Relaxed structures: Fm-3m NdSb(100) on P2/c InNbO4(010)

5 cells of NdSb(100) on 4 of InNbO4(010), with [031] along [100]; the film is strained by +2.1% and −4.1% in the plane and +0.5% along its normal. The learned potential PET-MAD placed the film on the substrate, for up to three pairs of terminations. DFT then relaxed up to 6 Å on each side of the interface, with the rest of the substrate held and the rest of the film rigid, and the same atoms of each slab alone.

The interface (32 In, 32 Nb, 20 Nd, 128 O and 20 Sb atoms), relaxed in r2SCAN+rVV10:
232
Lattice="9.6984 0 0 0.1839 10.2909 0 0 0 48" pbc="T T F"
O 3.589 0.301 6.95
O 8.438 0.301 6.95
O 1.299 2.284 6.952
O 6.148 2.284 6.952
O 3.681 5.447 6.95
O 8.53 5.447 6.95
O 1.391 7.429 6.952
O 6.24 7.429 6.952
In 4.914 3.867 7.536
In 9.763 3.867 7.536
In 5.006 9.013 7.536
In 9.855 9.013 7.536
Nb 2.443 1.291 8.044
Nb 7.292 1.291 8.044
Nb 2.535 6.437 8.044
Nb 7.384 6.437 8.044
O 3.533 2.829 8.608
O 8.382 2.829 8.608
O 1.451 4.896 8.608
O 6.3 4.896 8.608
O 3.625 7.975 8.608
O 8.474 7.975 8.608
O 1.543 10.042 8.608
O 6.392 10.042 8.608
O 3.486 0.286 9.748
O 8.335 0.286 9.748
O 1.409 2.29 9.748
O 6.258 2.29 9.748
O 3.578 5.431 9.748
O 8.427 5.431 9.748
O 1.501 7.436 9.748
O 6.35 7.436 9.748
Nb 2.494 3.861 10.237
Nb 7.344 3.861 10.237
Nb 2.586 9.007 10.237
Nb 7.436 9.007 10.237
In 0.023 1.287 10.987
In 4.872 1.287 10.987
In 0.115 6.433 10.987
In 4.964 6.433 10.987
O 3.738 3.071 11.393
O 8.587 3.071 11.393
O 1.246 4.646 11.392
O 6.096 4.646 11.392
O 3.83 8.217 11.393
O 8.679 8.217 11.393
O 1.338 9.791 11.392
O 6.188 9.791 11.392
O 3.691 0.507 12.732
O 8.54 0.507 12.732
O 1.204 2.065 12.732
O 6.053 2.065 12.732
O 3.783 5.653 12.732
O 8.632 5.653 12.732
O 1.296 7.211 12.732
O 6.145 7.211 12.732
In 0.069 3.859 13.103
In 4.918 3.859 13.103
In 0.161 9.005 13.103
In 5.01 9.005 13.103
Nb 2.448 1.286 13.91
Nb 7.297 1.286 13.91
Nb 2.539 6.432 13.91
Nb 7.389 6.432 13.91
O 3.522 2.887 14.356
O 8.371 2.887 14.356
O 1.465 4.831 14.356
O 6.314 4.831 14.356
O 3.614 8.032 14.356
O 8.463 8.032 14.356
O 1.557 9.977 14.356
O 6.406 9.977 14.356
O 3.476 0.314 15.53
O 8.325 0.314 15.53
O 1.419 2.259 15.53
O 6.269 2.259 15.53
O 3.568 5.46 15.53
O 8.417 5.46 15.53
O 1.511 7.404 15.53
O 6.361 7.404 15.53
Nb 2.494 3.859 15.975
Nb 7.343 3.859 15.975
Nb 2.585 9.005 15.975
Nb 7.435 9.005 15.975
In 0.023 1.286 16.782
In 4.872 1.286 16.782
In 0.115 6.432 16.782
In 4.964 6.432 16.782
O 3.737 3.08 17.154
O 8.586 3.08 17.154
O 1.25 4.638 17.154
O 6.099 4.638 17.154
O 3.829 8.226 17.154
O 8.678 8.226 17.154
O 1.342 9.784 17.154
O 6.191 9.784 17.154
O 3.691 0.507 18.515
O 8.54 0.507 18.515
O 1.204 2.065 18.515
O 6.053 2.065 18.515
O 3.783 5.653 18.515
O 8.632 5.653 18.515
O 1.296 7.211 18.515
O 6.145 7.211 18.515
In 0.069 3.859 18.887
In 4.918 3.859 18.887
In 0.161 9.005 18.887
In 5.01 9.005 18.887
Nb 2.448 1.286 19.694
Nb 7.297 1.286 19.694
Nb 2.539 6.432 19.694
Nb 7.389 6.432 19.694
O 3.522 2.887 20.139
O 8.371 2.887 20.139
O 1.465 4.831 20.139
O 6.314 4.831 20.139
O 3.614 8.032 20.139
O 8.463 8.032 20.139
O 1.557 9.977 20.139
O 6.406 9.977 20.139
O 3.476 0.314 21.313
O 8.325 0.314 21.313
O 1.419 2.259 21.313
O 6.269 2.259 21.313
O 3.568 5.46 21.313
O 8.417 5.46 21.313
O 1.511 7.404 21.313
O 6.361 7.404 21.313
Nb 2.494 3.859 21.759
Nb 7.343 3.859 21.759
Nb 2.585 9.005 21.759
Nb 7.435 9.005 21.759
In 0.023 1.286 22.566
In 4.872 1.286 22.566
In 0.115 6.432 22.566
In 4.964 6.432 22.566
O 3.737 3.08 22.937
O 8.586 3.08 22.937
O 1.25 4.638 22.937
O 6.099 4.638 22.937
O 3.829 8.226 22.937
O 8.678 8.226 22.937
O 1.342 9.784 22.937
O 6.191 9.784 22.937
O 3.67 0.512 24.292
O 8.546 0.495 24.275
O 1.208 2.053 24.303
O 6.046 2.096 24.288
O 8.641 5.619 24.288
O 3.781 5.662 24.303
O 1.319 7.203 24.293
O 6.141 7.22 24.276
In 0.111 3.857 24.664
In 4.878 3.859 24.665
In 0.208 9.012 24.665
In 4.965 8.994 24.665
Nb 7.299 1.298 25.437
Nb 7.389 6.417 25.437
Nb 2.439 1.279 25.501
Nb 2.551 6.436 25.501
O 8.48 8.009 25.84
O 6.392 9.996 25.84
O 3.509 2.874 25.934
O 8.384 2.889 25.898
O 1.481 4.841 25.934
O 6.304 4.825 25.898
O 3.616 8.022 25.963
O 1.559 9.984 25.963
O 8.401 0.297 27.01
O 6.289 7.417 27.011
O 3.55 0.208 27.054
O 1.397 2.255 27.147
O 3.594 5.46 27.147
O 1.441 7.506 27.055
O 6.343 2.121 27.153
O 8.346 5.593 27.153
Nb 7.437 9.003 27.363
Nb 7.345 3.857 27.466
Nb 2.495 3.857 27.607
Nb 2.588 9.002 27.631
In 4.865 1.129 28.344
In 9.583 1.383 28.349
In 5.107 6.33 28.349
In 0.126 6.585 28.344
O 3.718 2.971 28.715
O 8.659 3.402 28.692
O 6.031 4.311 28.692
O 1.272 4.743 28.716
O 8.495 8.25 28.696
O 6.38 9.757 28.697
O 3.589 7.944 28.835
O 1.588 10.062 28.835
Nd 5.308 3.176 30.813
Nd 9.388 4.538 30.812
Nd 7.439 9.003 30.764
Sb 8.263 1.619 31.024
Sb 6.432 6.095 31.023
Sb 4.457 0.063 31.145
Sb 0.539 7.652 31.144
Nd 1.493 0.631 31.169
Nd 3.503 7.084 31.17
Sb 2.499 3.859 31.434
Sb 5.43 2.883 34.246
Sb 9.266 4.831 34.246
Sb 7.44 9.002 34.234
Sb 1.466 0.71 34.333
Nd 8.282 1.777 34.299
Nd 6.414 5.937 34.298
Sb 3.531 7.004 34.334
Nd 0.597 7.911 34.309
Nd 4.585 10.094 34.309
Nd 2.499 3.857 34.417
Nd 1.473 0.768 37.502
Sb 8.282 1.8 37.473
Nd 5.389 2.827 37.502
Sb 2.499 3.858 37.473
Nd 9.306 4.885 37.502
Sb 6.416 5.917 37.473
Nd 3.523 6.943 37.502
Sb 0.633 7.975 37.473
Nd 7.439 9.001 37.502
Sb 4.549 10.033 37.473
Nd 8.281 1.804 40.653
Nd 2.498 3.862 40.653
Nd 6.415 5.92 40.653
Nd 0.632 7.978 40.653
Nd 4.548 10.036 40.653
Sb 1.474 0.774 40.864
Sb 5.39 2.832 40.864
Sb 9.306 4.891 40.864
Sb 3.524 6.949 40.864
Sb 7.44 9.007 40.864

The strained slab of Fm-3m NdSb(100) alone (20 Nd and 20 Sb atoms), relaxed in r2SCAN+rVV10:
40
Lattice="9.6984 0 0 0.1839 10.2909 0 0 0 23.04" pbc="T T F"
Sb 8.287 1.804 6.68
Sb 2.505 3.862 6.68
Sb 6.421 5.92 6.68
Sb 0.639 7.978 6.68
Sb 4.555 10.036 6.68
Nd 1.48 0.774 6.876
Nd 5.396 2.833 6.876
Nd 9.313 4.891 6.876
Nd 3.53 6.949 6.876
Nd 7.446 9.007 6.876
Nd 8.287 1.8 9.933
Nd 2.504 3.858 9.933
Nd 6.42 5.916 9.933
Nd 0.638 7.974 9.933
Nd 4.554 10.033 9.933
Sb 1.479 0.771 9.988
Sb 5.395 2.829 9.988
Sb 9.312 4.887 9.988
Sb 3.529 6.945 9.988
Sb 7.445 9.004 9.988
Sb 8.287 1.797 13.137
Sb 2.504 3.855 13.137
Sb 6.42 5.913 13.137
Sb 0.638 7.971 13.137
Sb 4.554 10.029 13.137
Nd 1.478 0.765 13.166
Nd 5.394 2.823 13.166
Nd 9.31 4.881 13.166
Nd 3.528 6.939 13.166
Nd 7.444 8.998 13.166
Nd 8.286 1.8 16.317
Nd 2.503 3.858 16.317
Nd 6.419 5.916 16.317
Nd 0.637 7.974 16.317
Nd 4.553 10.033 16.317
Sb 1.478 0.77 16.529
Sb 5.395 2.829 16.529
Sb 9.311 4.887 16.529
Sb 3.528 6.945 16.529
Sb 7.445 9.003 16.529
